Relaxed surfaces of PbLa3Sb4S12 (P1)

Miller indices refer to the conventional cell with roughly a = 11.6 Å, b = 4.0 Å, c = 10.9 Å, alpha = 89.3°, beta = 90.5°, gamma = 90.5°. A slab's termination, or an adsorbate's site, needn't be the most stable one. Unless it was free, the lattice is the bulk crystal's, which may come from another functional.

A (100) slab (3 La, 1 Pb, 12 S and 4 Sb atoms), relaxed in RPBE with the first 10 atoms held:
20
Lattice="4.0814 0 0 0.2646 10.8427 0 0 0 27.0446" pbc="T T F"
S 4.169 3.75 10.975
Sb 3.824 8.392 11.081
S 2.287 10.079 12.246
La 2.112 5.073 12.77
S 4.152 7.176 13.21
S 2.078 1.807 14.04
La 4.312 10.48 14.437
S 4.057 4.635 15.006
Sb 2.397 3.073 16.142
S 2.271 9.204 16.193
S 2.021 3.034 7.779
Pb 4.022 4.829 8.516
S 4.042 0.214 8.88
Sb 1.97 1.554 9.791
S 2.1 6.764 10.21
S 4.053 1.347 17.275
Sb 0.189 7.043 17.82
La 2.249 10.523 18.485
S 2.246 5.751 18.75
S 4.278 8.893 19.6

A (100) slab (3 La, 1 Pb, 12 S and 4 Sb atoms), relaxed in RPBE with the first 13 atoms held:
20
Lattice="4.0814 0 0 0.2646 10.8427 0 0 0 27.0446" pbc="T T F"
S 2.021 3.034 6.529
Pb 4.022 4.829 7.266
S 4.042 0.214 7.63
Sb 1.97 1.554 8.541
S 2.1 6.764 8.96
S 4.169 3.75 9.725
Sb 3.824 8.392 9.831
S 2.287 10.079 10.996
La 2.112 5.073 11.52
S 4.152 7.176 11.96
S 2.078 1.807 12.79
La 4.312 10.48 13.187
S 4.057 4.635 13.756
S 2.261 9.088 14.765
Sb 2.33 3.121 14.855
S 4.019 1.304 15.96
Sb 4.248 6.958 16.457
La 2.223 10.428 17.08
S 2.226 5.673 17.404
S 4.253 8.816 18.222

A (100) slab with OH added as an adsorbate (1 H, 6 La, 1 O, 2 Pb, 24 S and 8 Sb atoms), relaxed in RPBE with the first 26 atoms held:
42
Lattice="8.1628 0 0 0.2646 10.8427 0 0 0 27.0446" pbc="T T F"
S 2.021 3.034 6.529
S 6.102 3.034 6.529
Pb 4.022 4.829 7.266
Pb 8.104 4.829 7.266
S 4.042 0.214 7.63
S 8.123 0.214 7.63
Sb 1.97 1.554 8.541
Sb 6.051 1.554 8.541
S 2.1 6.764 8.96
S 6.181 6.764 8.96
S 4.169 3.75 9.725
S 8.25 3.75 9.725
Sb 3.824 8.392 9.831
Sb 7.905 8.392 9.831
S 2.287 10.079 10.996
S 6.369 10.079 10.996
La 2.112 5.073 11.52
La 6.194 5.073 11.52
S 4.152 7.176 11.96
S 8.233 7.176 11.96
S 2.078 1.807 12.79
S 6.159 1.807 12.79
La 4.312 10.48 13.187
La 8.394 10.48 13.187
S 4.057 4.635 13.756
S 8.138 4.635 13.756
Sb 2.353 3.118 14.864
Sb 6.462 3.078 14.902
S 2.27 9.187 14.868
S 6.331 9.178 14.877
S 4.07 1.323 15.683
S 8.072 1.317 16.045
Sb 4.222 6.964 16.153
Sb 8.307 7.158 16.27
S 2.184 5.687 17.088
S 6.326 5.696 17.096
La 2.388 10.546 17.339
La 6.174 10.524 17.361
S 4.248 8.495 18.061
S 8.355 8.822 18.19
O 4.005 0.527 18.701
H 4.009 1.484 18.882

A (100) slab (6 La, 2 Pb, 24 S and 8 Sb atoms), relaxed in RPBE with the first 26 atoms held:
40
Lattice="8.1628 0 0 0.2646 10.8427 0 0 0 27.0446" pbc="T T F"
S 2.021 3.034 6.529
S 6.102 3.034 6.529
Pb 4.022 4.829 7.266
Pb 8.104 4.829 7.266
S 4.042 0.214 7.63
S 8.123 0.214 7.63
Sb 1.97 1.554 8.541
Sb 6.051 1.554 8.541
S 2.1 6.764 8.96
S 6.181 6.764 8.96
S 4.169 3.75 9.725
S 8.25 3.75 9.725
Sb 3.824 8.392 9.831
Sb 7.905 8.392 9.831
S 2.287 10.079 10.996
S 6.369 10.079 10.996
La 2.112 5.073 11.52
La 6.194 5.073 11.52
S 4.152 7.176 11.96
S 8.233 7.176 11.96
S 2.078 1.807 12.79
S 6.159 1.807 12.79
La 4.312 10.48 13.187
La 8.394 10.48 13.187
S 4.057 4.635 13.756
S 8.138 4.635 13.756
S 2.261 9.087 14.766
S 6.342 9.088 14.767
Sb 2.319 3.12 14.859
Sb 6.404 3.12 14.859
S 4.02 1.308 15.965
S 8.102 1.309 15.964
Sb 4.242 6.955 16.456
Sb 8.322 6.955 16.452
La 2.225 10.425 17.08
La 6.306 10.426 17.081
S 2.224 5.667 17.397
S 6.307 5.666 17.399
S 4.253 8.812 18.224
S 8.334 8.811 18.221
